Relaxed structures from a DFT study of the reaction (O)2Sn(NMe2)2* + H2O → (O)2Sn(NMe2)(OH)* + HNMe2 (co-reactant's ligand exchange; following O-H* + Sn(NMe2)4 → O-Sn(NMe2)3* + HNMe2 and then O-H* + O-Sn(NMe2)3* → (O)2Sn(NMe2)2* + HNMe2; the grafted Sn is bonded to two O of the surface) on hydroxylated rutile SnO2(110), with 4.7 terminal OH and 4.7 bridging OH per nm²

They can include metastable forms and reference structures, such as a clean host or a free molecule. Learned potentials proposed many of the starting structures, and made any amorphous part.

A slab (C4H36N2O109Sn49), relaxed in r2SCAN+rVV10 with the first 90 atoms held:
200
Lattice="11.7086 0 0 4.0184 10.9974 0 0 0 32.5" pbc="T T F"
H 0.828 0.143 6.003
H 3.453 1.976 6.006
H 6.062 3.806 6
H 8.692 5.643 6.003
H 11.317 7.475 6.007
H 13.927 9.304 6.001
O 2.922 1.295 6.444
O 5.537 3.125 6.444
O 8.164 4.962 6.444
O 10.786 6.794 6.445
O 13.402 8.622 6.445
O 4.319 10.459 6.444
H 6.565 1.755 6.693
H 9.187 3.588 6.692
H 11.807 5.422 6.694
H 2.718 7.256 6.695
H 5.341 9.089 6.694
H 7.963 10.921 6.693
O 7.095 1.01 7.107
O 9.716 2.843 7.107
O 12.337 4.676 7.109
O 3.249 6.51 7.108
O 5.871 8.343 7.108
O 8.492 10.176 7.108
O 9.669 0.12 8.24
O 12.29 1.953 8.241
O 3.202 3.786 8.242
O 5.824 5.618 8.24
O 8.445 7.452 8.241
O 11.066 9.284 8.242
Sn 2.659 1.777 8.392
Sn 5.279 3.61 8.392
Sn 7.901 5.443 8.391
Sn 10.522 7.275 8.392
Sn 13.143 9.109 8.392
Sn 4.056 10.942 8.392
Sn 8.5 1.793 8.464
Sn 11.122 3.626 8.466
Sn 2.034 5.459 8.466
Sn 4.655 7.292 8.465
Sn 7.277 9.125 8.466
Sn 9.898 10.958 8.466
O 4.719 1.633 8.638
O 7.339 3.466 8.635
O 9.961 5.299 8.638
O 12.582 7.132 8.638
O 3.494 8.965 8.635
O 6.116 10.798 8.637
O 7.262 0.776 9.745
O 9.883 2.609 9.745
O 12.504 4.442 9.746
O 3.417 6.274 9.746
O 6.038 8.107 9.745
O 8.659 9.94 9.746
O 11.658 0.071 10.449
O 5.192 3.738 10.449
O 7.813 5.57 10.449
O 2.571 1.904 10.45
O 10.434 7.403 10.45
O 13.056 9.236 10.45
Sn 1.314 0.911 11.747
O 5.114 1.058 11.712
Sn 3.936 2.744 11.747
O 7.735 2.891 11.712
Sn 6.556 4.577 11.747
O 10.356 4.724 11.713
Sn 9.178 6.41 11.747
O 12.977 6.557 11.713
Sn 11.799 8.243 11.747
O 3.89 8.39 11.713
Sn 14.42 10.076 11.748
O 6.511 10.223 11.714
Sn 7.173 0.904 11.802
Sn 9.794 2.737 11.802
Sn 12.415 4.57 11.802
Sn 3.328 6.403 11.802
Sn 5.949 8.236 11.802
Sn 8.57 10.069 11.802
O 9.226 0.759 11.857
O 11.847 2.592 11.857
O 2.76 4.425 11.858
O 5.381 6.258 11.858
O 8.002 8.091 11.858
O 10.623 9.924 11.857
O 2.657 1.782 13.054
O 5.278 3.615 13.054
O 7.899 5.448 13.054
O 10.52 7.28 13.054
O 13.141 9.114 13.054
O 4.054 10.947 13.054
O 7.13 0.963 13.848
O 9.741 2.809 13.844
O 12.366 4.644 13.845
O 3.282 6.478 13.848
O 8.527 10.128 13.85
O 5.906 8.295 13.852
O 12.26 1.994 15.042
O 3.176 3.834 15.035
Sn 11.703 0.018 15.107
O 9.65 0.169 15.057
Sn 8.464 1.844 15.15
Sn 2.611 1.85 15.093
Sn 5.223 3.678 15.11
Sn 11.088 3.676 15.146
Sn 7.848 5.512 15.097
O 5.794 5.659 15.068
Sn 10.474 7.347 15.094
O 8.418 7.492 15.057
Sn 13.1 9.186 15.1
O 11.042 9.329 15.062
Sn 5.843 0.009 15.157
O 4.672 1.692 15.166
O 7.283 3.527 15.186
O 9.908 5.361 15.186
Sn 13.712 5.514 15.154
O 12.532 7.2 15.185
Sn 4.622 7.345 15.163
O 3.449 9.033 15.183
Sn 7.244 9.174 15.156
O 6.067 10.856 15.18
O 9.822 2.692 16.446
O 12.447 4.517 16.444
O 7.201 0.861 16.454
O 3.354 6.369 16.454
O 5.976 8.212 16.467
O 8.589 10.033 16.465
O 2.545 1.949 17.12
O 10.393 7.464 17.146
O 11.659 0.124 17.179
O 5.13 3.749 17.173
O 7.763 5.617 17.152
O 13.048 9.312 17.153
O 12.915 6.614 18.246
O 7.683 2.945 18.282
O 10.304 4.792 18.289
O 3.852 8.452 18.306
O 5.065 1.09 18.35
Sn 6.505 4.608 18.423
Sn 9.145 6.451 18.415
Sn 11.789 8.291 18.396
Sn 1.309 0.993 18.451
Sn 7.132 0.966 18.508
Sn 3.866 2.766 18.491
Sn 9.739 2.81 18.499
Sn 12.373 4.635 18.498
Sn 3.275 6.48 18.522
Sn 5.909 8.272 18.529
Sn 8.535 10.126 18.531
Sn 14.42 10.133 18.461
O 6.496 10.274 18.459
O 11.791 2.65 18.637
O 2.732 4.49 18.639
O 5.34 6.269 18.607
O 7.991 8.111 18.614
O 10.628 9.952 18.619
O 9.208 0.797 18.655
O 2.62 1.815 19.743
O 5.313 3.578 19.816
O 7.919 5.411 19.787
O 10.542 7.278 19.794
O 13.178 9.063 19.788
O 4.09 10.941 19.833
H 5.848 2.841 20.218
H 8.444 4.671 20.2
H 11.071 6.536 20.201
H 13.695 8.28 20.176
O 6.921 1.42 20.479
O 9.48 3.233 20.474
O 12.095 5.105 20.463
O 2.872 6.914 20.467
O 5.684 8.406 20.496
O 8.705 10.181 20.604
H 8.855 2.589 20.841
H 11.486 4.457 20.846
H 13.954 6.248 20.791
H 9.409 9.54 20.777
H 6.321 0.768 20.87
H 2.089 1.477 21.169
H 11.443 1.825 21.448
Sn 5.059 10.015 21.4
H 7.714 9.827 21.686
N 1.624 1.061 22.026
H 6.944 8.558 22.074
H 13.964 10.855 22.181
C 12.112 1.85 22.307
H 13.524 9.158 22.371
O 7.025 9.48 22.381
H 12.397 2.887 22.501
H 3.55 0.795 22.842
C 14.111 9.975 22.81
N 3.817 9.644 22.945
H 3.558 7.519 22.993
C 2.576 1.163 23.149
H 11.608 1.442 23.184
H 2.667 2.213 23.437
C 3.998 8.339 23.575
H 5.058 8.128 23.725
H 13.696 10.193 23.802
H 2.219 0.582 23.999
H 3.525 8.357 24.565

A slab (C4H36N2O109Sn49), relaxed in r2SCAN+rVV10 with the first 90 atoms held:
200
Lattice="11.7086 0 0 4.0184 10.9974 0 0 0 32.5" pbc="T T F"
H 0.828 0.143 6.003
H 3.453 1.976 6.006
H 6.062 3.806 6
H 8.692 5.643 6.003
H 11.317 7.475 6.007
H 13.927 9.304 6.001
O 2.922 1.295 6.444
O 5.537 3.125 6.444
O 8.164 4.962 6.444
O 10.786 6.794 6.445
O 13.402 8.622 6.445
O 4.319 10.459 6.444
H 6.565 1.755 6.693
H 9.187 3.588 6.692
H 11.807 5.422 6.694
H 2.718 7.256 6.695
H 5.341 9.089 6.694
H 7.963 10.921 6.693
O 7.095 1.01 7.107
O 9.716 2.843 7.107
O 12.337 4.676 7.109
O 3.249 6.51 7.108
O 5.871 8.343 7.108
O 8.492 10.176 7.108
O 9.669 0.12 8.24
O 12.29 1.953 8.241
O 3.202 3.786 8.242
O 5.824 5.618 8.24
O 8.445 7.452 8.241
O 11.066 9.284 8.242
Sn 2.659 1.777 8.392
Sn 5.279 3.61 8.392
Sn 7.901 5.443 8.391
Sn 10.522 7.275 8.392
Sn 13.143 9.109 8.392
Sn 4.056 10.942 8.392
Sn 8.5 1.793 8.464
Sn 11.122 3.626 8.466
Sn 2.034 5.459 8.466
Sn 4.655 7.292 8.465
Sn 7.277 9.125 8.466
Sn 9.898 10.958 8.466
O 4.719 1.633 8.638
O 7.339 3.466 8.635
O 9.961 5.299 8.638
O 12.582 7.132 8.638
O 3.494 8.965 8.635
O 6.116 10.798 8.637
O 7.262 0.776 9.745
O 9.883 2.609 9.745
O 12.504 4.442 9.746
O 3.417 6.274 9.746
O 6.038 8.107 9.745
O 8.659 9.94 9.746
O 11.658 0.071 10.449
O 5.192 3.738 10.449
O 7.813 5.57 10.449
O 2.571 1.904 10.45
O 10.434 7.403 10.45
O 13.056 9.236 10.45
Sn 1.314 0.911 11.747
O 5.114 1.058 11.712
Sn 3.936 2.744 11.747
O 7.735 2.891 11.712
Sn 6.556 4.577 11.747
O 10.356 4.724 11.713
Sn 9.178 6.41 11.747
O 12.977 6.557 11.713
Sn 11.799 8.243 11.747
O 3.89 8.39 11.713
Sn 14.42 10.076 11.748
O 6.511 10.223 11.714
Sn 7.173 0.904 11.802
Sn 9.794 2.737 11.802
Sn 12.415 4.57 11.802
Sn 3.328 6.403 11.802
Sn 5.949 8.236 11.802
Sn 8.57 10.069 11.802
O 9.226 0.759 11.857
O 11.847 2.592 11.857
O 2.76 4.425 11.858
O 5.381 6.258 11.858
O 8.002 8.091 11.858
O 10.623 9.924 11.857
O 2.657 1.782 13.054
O 5.278 3.615 13.054
O 7.899 5.448 13.054
O 10.52 7.28 13.054
O 13.141 9.114 13.054
O 4.054 10.947 13.054
O 7.127 0.964 13.847
O 9.741 2.809 13.844
O 12.366 4.642 13.846
O 3.282 6.476 13.846
O 5.907 8.295 13.851
O 8.528 10.128 13.851
O 12.257 1.994 15.043
O 3.178 3.833 15.039
Sn 11.701 0.017 15.107
O 9.649 0.168 15.055
Sn 2.611 1.849 15.09
Sn 8.464 1.843 15.142
Sn 5.224 3.678 15.11
Sn 11.087 3.675 15.148
Sn 7.85 5.513 15.098
O 5.795 5.658 15.068
Sn 10.474 7.347 15.094
O 8.418 7.493 15.058
Sn 13.1 9.185 15.104
O 11.043 9.329 15.063
Sn 5.842 0.008 15.16
O 4.674 1.694 15.168
O 7.284 3.527 15.192
O 9.908 5.36 15.183
Sn 13.712 5.513 15.154
O 12.533 7.2 15.184
Sn 4.623 7.344 15.158
O 3.449 9.033 15.184
Sn 7.245 9.176 15.159
O 6.064 10.856 15.176
O 9.811 2.693 16.449
O 12.447 4.516 16.442
O 7.207 0.863 16.452
O 3.356 6.369 16.451
O 5.98 8.202 16.461
O 8.586 10.043 16.469
O 2.546 1.943 17.113
O 10.395 7.459 17.142
O 11.649 0.128 17.179
O 5.139 3.75 17.178
O 7.771 5.613 17.156
O 13.049 9.315 17.161
O 12.917 6.614 18.244
O 7.672 2.933 18.335
O 10.302 4.789 18.286
O 3.854 8.448 18.303
Sn 1.308 0.989 18.449
O 5.087 1.111 18.363
Sn 6.51 4.613 18.423
Sn 9.15 6.458 18.422
Sn 11.784 8.288 18.403
O 6.486 10.271 18.416
Sn 7.136 0.946 18.501
Sn 3.863 2.766 18.476
Sn 9.74 2.811 18.5
Sn 12.374 4.633 18.494
Sn 3.275 6.48 18.519
Sn 5.913 8.272 18.518
Sn 8.53 10.129 18.544
Sn 14.429 10.128 18.469
O 11.788 2.646 18.629
O 2.734 4.493 18.624
O 5.342 6.268 18.602
O 7.994 8.118 18.623
O 10.616 9.943 18.593
O 9.215 0.794 18.684
O 2.608 1.844 19.729
O 5.285 3.611 19.828
O 7.918 5.415 19.791
O 10.558 7.253 19.785
O 13.175 9.071 19.798
O 4.112 10.928 19.842
H 8.453 4.683 20.202
H 11.088 6.51 20.189
H 13.691 8.287 20.185
H 5.766 2.923 20.324
O 6.899 1.184 20.519
O 9.509 3.255 20.481
O 12.108 5.091 20.462
O 2.872 6.916 20.465
O 5.709 8.397 20.484
O 8.539 10.338 20.574
H 11.494 4.447 20.843
H 13.953 6.25 20.788
H 9.255 10.964 20.779
H 8.876 2.63 20.858
H 7.495 0.596 20.997
H 2.186 1.45 21.163
H 11.549 1.836 21.406
Sn 5.129 10.008 21.403
H 7.754 9.832 21.688
N 1.707 1.046 22.022
H 7.027 8.525 22.092
H 14.058 10.909 22.195
C 12.208 1.866 22.272
H 12.513 2.9 22.446
H 13.576 9.217 22.358
O 7.071 9.45 22.389
C 14.178 10.015 22.811
H 3.605 0.74 22.889
N 3.875 9.658 22.948
H 3.575 7.539 22.995
C 2.633 1.138 23.165
H 11.687 1.486 23.152
H 2.743 2.188 23.444
C 4.03 8.351 23.578
H 5.087 8.12 23.725
H 13.759 10.228 23.804
H 2.241 0.576 24.012
H 3.558 8.375 24.568

A slab (C4H36N2O109Sn49), relaxed in r2SCAN+rVV10 with the first 90 atoms held:
200
Lattice="11.7086 0 0 4.0184 10.9974 0 0 0 32.5" pbc="T T F"
H 0.828 0.143 6.003
H 3.453 1.976 6.006
H 6.062 3.806 6
H 8.692 5.643 6.003
H 11.317 7.475 6.007
H 13.927 9.304 6.001
O 2.922 1.295 6.444
O 5.537 3.125 6.444
O 8.164 4.962 6.444
O 10.786 6.794 6.445
O 13.402 8.622 6.445
O 4.319 10.459 6.444
H 6.565 1.755 6.693
H 9.187 3.588 6.692
H 11.807 5.422 6.694
H 2.718 7.256 6.695
H 5.341 9.089 6.694
H 7.963 10.921 6.693
O 7.095 1.01 7.107
O 9.716 2.843 7.107
O 12.337 4.676 7.109
O 3.249 6.51 7.108
O 5.871 8.343 7.108
O 8.492 10.176 7.108
O 9.669 0.12 8.24
O 12.29 1.953 8.241
O 3.202 3.786 8.242
O 5.824 5.618 8.24
O 8.445 7.452 8.241
O 11.066 9.284 8.242
Sn 2.659 1.777 8.392
Sn 5.279 3.61 8.392
Sn 7.901 5.443 8.391
Sn 10.522 7.275 8.392
Sn 13.143 9.109 8.392
Sn 4.056 10.942 8.392
Sn 8.5 1.793 8.464
Sn 11.122 3.626 8.466
Sn 2.034 5.459 8.466
Sn 4.655 7.292 8.465
Sn 7.277 9.125 8.466
Sn 9.898 10.958 8.466
O 4.719 1.633 8.638
O 7.339 3.466 8.635
O 9.961 5.299 8.638
O 12.582 7.132 8.638
O 3.494 8.965 8.635
O 6.116 10.798 8.637
O 7.262 0.776 9.745
O 9.883 2.609 9.745
O 12.504 4.442 9.746
O 3.417 6.274 9.746
O 6.038 8.107 9.745
O 8.659 9.94 9.746
O 11.658 0.071 10.449
O 5.192 3.738 10.449
O 7.813 5.57 10.449
O 2.571 1.904 10.45
O 10.434 7.403 10.45
O 13.056 9.236 10.45
Sn 1.314 0.911 11.747
O 5.114 1.058 11.712
Sn 3.936 2.744 11.747
O 7.735 2.891 11.712
Sn 6.556 4.577 11.747
O 10.356 4.724 11.713
Sn 9.178 6.41 11.747
O 12.977 6.557 11.713
Sn 11.799 8.243 11.747
O 3.89 8.39 11.713
Sn 14.42 10.076 11.748
O 6.511 10.223 11.714
Sn 7.173 0.904 11.802
Sn 9.794 2.737 11.802
Sn 12.415 4.57 11.802
Sn 3.328 6.403 11.802
Sn 5.949 8.236 11.802
Sn 8.57 10.069 11.802
O 9.226 0.759 11.857
O 11.847 2.592 11.857
O 2.76 4.425 11.858
O 5.381 6.258 11.858
O 8.002 8.091 11.858
O 10.623 9.924 11.857
O 2.657 1.782 13.054
O 5.278 3.615 13.054
O 7.899 5.448 13.054
O 10.52 7.28 13.054
O 13.141 9.114 13.054
O 4.054 10.947 13.054
O 7.13 0.963 13.848
O 9.741 2.809 13.845
O 12.366 4.644 13.845
O 3.281 6.478 13.848
O 8.527 10.128 13.85
O 5.906 8.295 13.852
O 12.26 1.994 15.042
O 3.176 3.834 15.035
Sn 11.703 0.018 15.107
O 9.65 0.169 15.058
Sn 8.464 1.844 15.15
Sn 2.611 1.85 15.093
Sn 5.223 3.678 15.11
Sn 11.088 3.676 15.146
Sn 7.848 5.512 15.097
O 5.794 5.659 15.068
Sn 10.474 7.347 15.094
O 8.418 7.492 15.057
Sn 13.1 9.186 15.099
O 11.042 9.329 15.063
Sn 5.843 0.009 15.157
O 4.672 1.692 15.166
O 7.283 3.527 15.187
O 9.908 5.361 15.187
Sn 13.712 5.514 15.154
O 12.532 7.2 15.185
Sn 4.622 7.345 15.162
O 3.449 9.033 15.184
Sn 7.244 9.174 15.156
O 6.067 10.856 15.181
O 9.822 2.692 16.446
O 12.448 4.517 16.444
O 7.201 0.861 16.454
O 3.355 6.369 16.454
O 5.976 8.212 16.467
O 8.589 10.033 16.466
O 2.545 1.949 17.12
O 10.392 7.464 17.146
O 11.658 0.124 17.178
O 5.13 3.749 17.173
O 7.763 5.617 17.152
O 13.047 9.313 17.153
O 12.914 6.614 18.246
O 7.683 2.945 18.282
O 10.304 4.792 18.289
O 3.851 8.452 18.306
Sn 1.309 0.994 18.45
O 5.065 1.09 18.35
Sn 6.505 4.608 18.423
Sn 9.145 6.451 18.416
Sn 11.788 8.291 18.396
Sn 7.132 0.966 18.508
Sn 3.867 2.766 18.491
Sn 9.739 2.811 18.499
Sn 12.373 4.636 18.497
Sn 3.275 6.48 18.521
Sn 5.909 8.272 18.528
Sn 8.534 10.126 18.531
Sn 14.419 10.134 18.46
O 6.495 10.274 18.46
O 11.791 2.65 18.637
O 2.732 4.491 18.639
O 5.34 6.269 18.607
O 7.99 8.111 18.615
O 10.628 9.952 18.621
O 9.208 0.797 18.656
O 2.62 1.815 19.742
O 5.313 3.577 19.816
O 7.919 5.411 19.788
O 10.542 7.278 19.794
O 13.178 9.063 19.788
O 4.09 10.941 19.832
H 5.849 2.84 20.218
H 8.444 4.671 20.2
H 11.072 6.535 20.201
H 13.696 8.28 20.176
O 6.92 1.419 20.479
O 9.48 3.235 20.474
O 12.095 5.107 20.463
O 2.871 6.915 20.467
O 5.683 8.405 20.496
O 8.703 10.182 20.604
H 8.857 2.59 20.843
H 11.485 4.46 20.846
H 13.953 6.249 20.79
H 9.408 9.543 20.779
H 6.316 0.769 20.868
H 2.099 1.472 21.167
H 11.454 1.829 21.439
Sn 5.058 10.015 21.399
H 7.712 9.825 21.686
N 1.63 1.059 22.025
H 6.94 8.556 22.066
H 13.971 10.881 22.179
C 12.121 1.856 22.299
H 13.51 9.19 22.369
O 7.023 9.476 22.38
H 12.412 2.893 22.487
C 14.108 9.998 22.807
H 3.551 0.782 22.851
N 3.81 9.649 22.94
H 3.525 7.528 22.987
C 2.577 1.159 23.151
H 11.615 1.456 23.177
H 2.675 2.209 23.434
C 3.976 8.342 23.569
H 5.035 8.118 23.715
H 13.698 10.22 23.801
H 2.212 0.584 24.002
H 3.507 8.365 24.56

A slab (C4H36N2O109Sn49), relaxed in r2SCAN+rVV10 with the first 90 atoms held:
200
Lattice="11.7086 0 0 4.0184 10.9974 0 0 0 32.5" pbc="T T F"
H 0.828 0.143 6.003
H 3.453 1.976 6.006
H 6.062 3.806 6
H 8.692 5.643 6.003
H 11.317 7.475 6.007
H 13.927 9.304 6.001
O 2.922 1.295 6.444
O 5.537 3.125 6.444
O 8.164 4.962 6.444
O 10.786 6.794 6.445
O 13.402 8.622 6.445
O 4.319 10.459 6.444
H 6.565 1.755 6.693
H 9.187 3.588 6.692
H 11.807 5.422 6.694
H 2.718 7.256 6.695
H 5.341 9.089 6.694
H 7.963 10.921 6.693
O 7.095 1.01 7.107
O 9.716 2.843 7.107
O 12.337 4.676 7.109
O 3.249 6.51 7.108
O 5.871 8.343 7.108
O 8.492 10.176 7.108
O 9.669 0.12 8.24
O 12.29 1.953 8.241
O 3.202 3.786 8.242
O 5.824 5.618 8.24
O 8.445 7.452 8.241
O 11.066 9.284 8.242
Sn 2.659 1.777 8.392
Sn 5.279 3.61 8.392
Sn 7.901 5.443 8.391
Sn 10.522 7.275 8.392
Sn 13.143 9.109 8.392
Sn 4.056 10.942 8.392
Sn 8.5 1.793 8.464
Sn 11.122 3.626 8.466
Sn 2.034 5.459 8.466
Sn 4.655 7.292 8.465
Sn 7.277 9.125 8.466
Sn 9.898 10.958 8.466
O 4.719 1.633 8.638
O 7.339 3.466 8.635
O 9.961 5.299 8.638
O 12.582 7.132 8.638
O 3.494 8.965 8.635
O 6.116 10.798 8.637
O 7.262 0.776 9.745
O 9.883 2.609 9.745
O 12.504 4.442 9.746
O 3.417 6.274 9.746
O 6.038 8.107 9.745
O 8.659 9.94 9.746
O 11.658 0.071 10.449
O 5.192 3.738 10.449
O 7.813 5.57 10.449
O 2.571 1.904 10.45
O 10.434 7.403 10.45
O 13.056 9.236 10.45
Sn 1.314 0.911 11.747
O 5.114 1.058 11.712
Sn 3.936 2.744 11.747
O 7.735 2.891 11.712
Sn 6.556 4.577 11.747
O 10.356 4.724 11.713
Sn 9.178 6.41 11.747
O 12.977 6.557 11.713
Sn 11.799 8.243 11.747
O 3.89 8.39 11.713
Sn 14.42 10.076 11.748
O 6.511 10.223 11.714
Sn 7.173 0.904 11.802
Sn 9.794 2.737 11.802
Sn 12.415 4.57 11.802
Sn 3.328 6.403 11.802
Sn 5.949 8.236 11.802
Sn 8.57 10.069 11.802
O 9.226 0.759 11.857
O 11.847 2.592 11.857
O 2.76 4.425 11.858
O 5.381 6.258 11.858
O 8.002 8.091 11.858
O 10.623 9.924 11.857
O 2.657 1.782 13.054
O 5.278 3.615 13.054
O 7.899 5.448 13.054
O 10.52 7.28 13.054
O 13.141 9.114 13.054
O 4.054 10.947 13.054
O 7.132 0.963 13.846
O 9.741 2.809 13.846
O 12.363 4.646 13.848
O 3.276 6.479 13.847
O 5.909 8.297 13.85
O 8.531 10.125 13.848
O 12.259 1.999 15.032
O 3.175 3.84 15.035
Sn 11.706 0.022 15.105
O 9.651 0.165 15.064
Sn 8.466 1.845 15.15
Sn 2.61 1.852 15.099
Sn 5.222 3.675 15.116
Sn 7.846 5.511 15.098
O 5.79 5.656 15.064
Sn 4.623 7.343 15.144
Sn 10.473 7.346 15.093
O 8.416 7.491 15.061
Sn 13.101 9.183 15.093
O 11.047 9.326 15.064
Sn 5.845 0.009 15.156
O 4.671 1.693 15.165
O 7.282 3.527 15.191
Sn 11.088 3.677 15.15
O 9.905 5.36 15.188
Sn 13.71 5.513 15.154
O 12.534 7.198 15.185
O 3.452 9.033 15.195
Sn 7.246 9.178 15.16
O 6.068 10.856 15.168
O 7.21 0.858 16.446
O 9.823 2.695 16.451
O 12.444 4.531 16.452
O 3.353 6.388 16.457
O 5.967 8.191 16.458
O 8.603 10.023 16.456
O 2.524 1.966 17.12
O 10.406 7.439 17.145
O 11.663 0.134 17.171
O 5.112 3.764 17.182
O 7.754 5.617 17.155
O 13.057 9.283 17.153
O 5.072 1.103 18.298
O 7.683 2.944 18.282
O 10.311 4.789 18.305
O 12.931 6.626 18.302
O 6.487 10.263 18.32
Sn 6.5 4.599 18.425
Sn 9.145 6.442 18.418
Sn 11.769 8.294 18.402
O 3.857 8.448 18.441
Sn 14.408 10.152 18.415
Sn 1.327 0.977 18.487
Sn 7.123 0.967 18.5
Sn 3.853 2.747 18.509
Sn 9.741 2.808 18.508
Sn 12.377 4.625 18.506
Sn 3.282 6.466 18.513
Sn 5.944 8.279 18.507
Sn 8.526 10.148 18.527
O 9.198 0.798 18.648
O 2.735 4.493 18.646
O 8.012 8.112 18.605
O 10.626 9.954 18.586
O 11.791 2.643 18.656
O 5.343 6.279 18.655
O 2.635 1.777 19.765
O 5.312 3.574 19.825
O 7.914 5.406 19.79
O 10.541 7.265 19.795
O 13.157 9.097 19.798
O 4.072 10.901 19.801
H 5.838 2.828 20.225
H 8.442 4.66 20.198
H 11.072 6.526 20.201
H 13.637 8.324 20.192
O 6.88 1.378 20.474
O 9.452 3.246 20.476
O 12.145 5.127 20.473
O 2.884 6.812 20.533
O 5.911 8.509 20.494
O 8.565 10.329 20.547
H 6.267 0.708 20.82
H 8.838 2.593 20.844
H 13.895 6.178 20.784
H 11.615 4.452 20.918
H 8.72 9.439 20.886
Sn 4.588 9.654 21.341
H 6.896 10.97 21.375
H 9.223 0.201 21.566
H 10.712 1.138 21.741
H 1.428 1.8 21.781
H 3.832 7.147 21.781
H 5.34 7.31 21.953
C 10.069 0.411 22.234
N 6.217 10.882 22.157
O 4.514 7.565 22.405
C 1.804 1.228 22.626
H 13.112 8.924 22.571
N 14.823 10.204 22.614
H 7.199 9.144 22.822
H 2.679 1.746 23.026
H 9.671 0.871 23.147
C 13.931 9.234 23.235
C 6.903 10.115 23.218
H 1.046 1.125 23.402
H 7.793 10.653 23.548
H 14.474 8.357 23.574
H 13.477 9.709 24.113
H 6.226 9.977 24.062
